Relaxed structures: I41/amd Mo2N(001) on P42/mnm RuO2(100)

3 cells of Mo2N(001) on 4 of RuO2(100), with [110] along [001]; the film is strained by +3.4% and −1.0% in the plane and −1.0% along its normal. The learned potential PET-MAD placed the film on the substrate, for up to three pairs of terminations. DFT then relaxed up to 6 Å on each side of the interface, with the rest of the substrate held and the rest of the film rigid, and the same atoms of each slab alone.

The interface (36 Mo, 18 N, 48 O and 24 Ru atoms), relaxed in r2SCAN+rVV10:
126
Lattice="-6.2205 0 0 -3.1103 -8.9371 0 0 0 38.4" pbc="T T F"
O -6.221 -7.348 6.945
O -3.111 -7.348 6.945
O -6.221 -2.88 6.945
O -3.111 -2.88 6.945
Ru -7.776 -6.78 7.873
Ru -4.666 -6.78 7.873
Ru -4.666 -2.312 7.873
Ru -1.556 -2.312 7.873
O -6.219 -5.805 8.718
O -3.109 -5.805 8.718
O -6.219 -1.336 8.718
O -3.109 -1.336 8.718
O -7.775 -8.066 9.245
O -4.665 -8.066 9.245
O -4.665 -3.597 9.245
O -1.555 -3.597 9.245
Ru -6.22 -8.931 10.114
Ru -3.11 -8.931 10.114
Ru -6.22 -4.462 10.114
Ru -3.11 -4.462 10.114
O -7.775 -5.333 10.982
O -4.665 -5.333 10.982
O -4.665 -0.864 10.982
O -1.554 -0.864 10.982
O -6.22 -7.568 11.493
O -3.11 -7.568 11.493
O -6.22 -3.099 11.493
O -3.11 -3.099 11.493
Ru -7.776 -6.703 12.357
Ru -4.665 -6.703 12.357
Ru -4.665 -2.234 12.357
Ru -1.555 -2.234 12.357
O -6.22 -5.834 13.226
O -3.11 -5.834 13.226
O -6.22 -1.365 13.226
O -3.11 -1.365 13.226
O -7.776 -8.068 13.722
O -4.665 -8.068 13.722
O -4.665 -3.599 13.722
O -1.555 -3.599 13.722
Ru -6.222 -8.923 14.574
Ru -3.11 -8.924 14.574
Ru -6.221 -4.488 14.606
Ru -3.111 -4.49 14.602
O -4.669 -0.858 15.413
O -1.553 -0.857 15.406
O -7.777 -5.366 15.478
O -4.664 -5.366 15.479
O -6.221 -3.098 15.945
O -3.107 -3.096 15.928
O -6.218 -7.605 16.002
O -3.114 -7.609 16.004
Ru -4.656 -2.197 16.771
Ru -1.553 -2.183 16.766
Ru -7.776 -6.726 16.884
Ru -4.665 -6.728 16.881
O -3.104 -1.258 17.538
O -6.222 -1.298 17.577
O -6.224 -5.805 17.658
O -3.106 -5.823 17.684
O -4.637 -3.526 18.172
O -1.557 -3.492 18.199
O -7.803 -8.012 18.344
O -4.669 -7.979 18.4
Ru -6.194 -4.397 19.004
Ru -3.094 -4.405 19.007
Ru -6.234 -0.075 19.108
Ru -3.165 -0.109 19.061
O -4.685 -1.344 19.561
O -1.593 -1.212 19.684
O -7.703 -5.423 19.886
O -4.693 -5.418 19.898
N -6.15 -8.096 21.062
Mo -1.423 -3.899 21.21
Mo -4.705 -3.892 21.279
Mo -4.599 -0.657 21.309
Mo -4.674 -6.73 21.472
N -6.146 -2.342 21.548
Mo -1.411 -0.845 21.533
Mo -7.75 -6.671 21.59
N -3.054 -5.271 21.736
Mo -3.041 -8.239 23.228
Mo -6.219 -5.319 23.224
Mo -2.968 -2.258 23.17
Mo -6.1 -8.268 23.282
N -1.479 -3.767 23.34
N -4.58 -0.801 23.404
N -4.591 -6.751 23.5
Mo -6.152 -2.292 23.582
Mo -3.003 -5.28 23.689
Mo -7.73 -6.734 25.247
Mo -1.43 -0.84 25.224
N -3.026 -8.248 25.336
N -6.134 -5.277 25.342
Mo -4.612 -3.747 25.262
N -3.024 -2.257 25.314
Mo -1.463 -3.756 25.468
Mo -4.617 -0.83 25.496
Mo -4.573 -6.753 25.554
Mo -6.133 -8.245 27.141
Mo -3.023 -5.266 27.141
Mo -6.133 -2.287 27.141
N -7.73 -6.788 27.321
N -4.62 -3.809 27.321
N -1.509 -0.83 27.321
Mo -3.028 -8.281 27.425
Mo -6.138 -5.302 27.425
Mo -3.028 -2.323 27.425
N -6.182 -8.263 29.195
N -3.071 -5.284 29.195
N -6.182 -2.305 29.195
Mo -4.637 -6.746 29.301
Mo -1.527 -3.767 29.301
Mo -4.637 -0.788 29.301
Mo -7.678 -6.768 29.429
Mo -4.567 -3.788 29.429
Mo -1.457 -0.809 29.429
Mo -3.056 -8.241 31.111
Mo -6.166 -5.262 31.111
Mo -3.056 -2.283 31.111
Mo -6.037 -8.341 31.173
Mo -2.927 -5.362 31.173
Mo -6.037 -2.383 31.173
N -4.626 -6.717 31.445
N -1.516 -3.738 31.445
N -4.626 -0.759 31.445

The strained slab of I41/amd Mo2N(001) alone (36 Mo and 18 N atoms), relaxed in r2SCAN+rVV10:
54
Lattice="-6.2205 0 0 -3.1103 -8.9371 0 0 0 24" pbc="T T F"
N -6.116 -8.225 6.88
N -3.006 -5.245 6.88
N -6.116 -2.266 6.88
Mo -4.564 -6.731 7.143
Mo -1.453 -3.752 7.143
Mo -4.564 -0.773 7.143
Mo -7.679 -6.735 7.243
Mo -4.569 -3.756 7.244
Mo -1.458 -0.777 7.243
Mo -3.005 -8.219 8.877
Mo -6.115 -5.24 8.877
Mo -3.004 -2.261 8.877
Mo -6.138 -8.236 9.024
Mo -3.027 -5.257 9.023
Mo -6.139 -2.277 9.024
N -4.582 -6.742 9.136
N -1.472 -3.763 9.137
N -4.582 -0.783 9.136
Mo -7.691 -6.732 10.898
Mo -4.581 -3.753 10.898
Mo -1.47 -0.774 10.898
N -3.022 -8.232 10.994
N -6.132 -5.253 10.994
N -3.022 -2.274 10.994
Mo -4.588 -6.761 11.213
Mo -1.478 -3.782 11.213
Mo -4.588 -0.803 11.213
Mo -6.14 -8.237 12.802
Mo -3.03 -5.258 12.802
Mo -6.14 -2.279 12.802
N -7.736 -6.78 12.982
N -4.626 -3.801 12.982
N -1.516 -0.822 12.982
Mo -3.034 -8.273 13.085
Mo -6.144 -5.294 13.085
Mo -3.034 -2.315 13.085
N -6.188 -8.255 14.855
N -3.078 -5.276 14.855
N -6.188 -2.297 14.855
Mo -4.644 -6.738 14.962
Mo -1.533 -3.759 14.962
Mo -4.644 -0.78 14.962
Mo -7.684 -6.76 15.089
Mo -4.574 -3.78 15.089
Mo -1.464 -0.801 15.089
Mo -6.043 -8.333 16.834
Mo -3.063 -8.233 16.772
Mo -2.933 -5.354 16.834
Mo -6.173 -5.254 16.772
Mo -6.043 -2.375 16.834
Mo -3.063 -2.275 16.772
N -4.633 -6.709 17.106
N -1.523 -3.73 17.106
N -4.633 -0.751 17.106
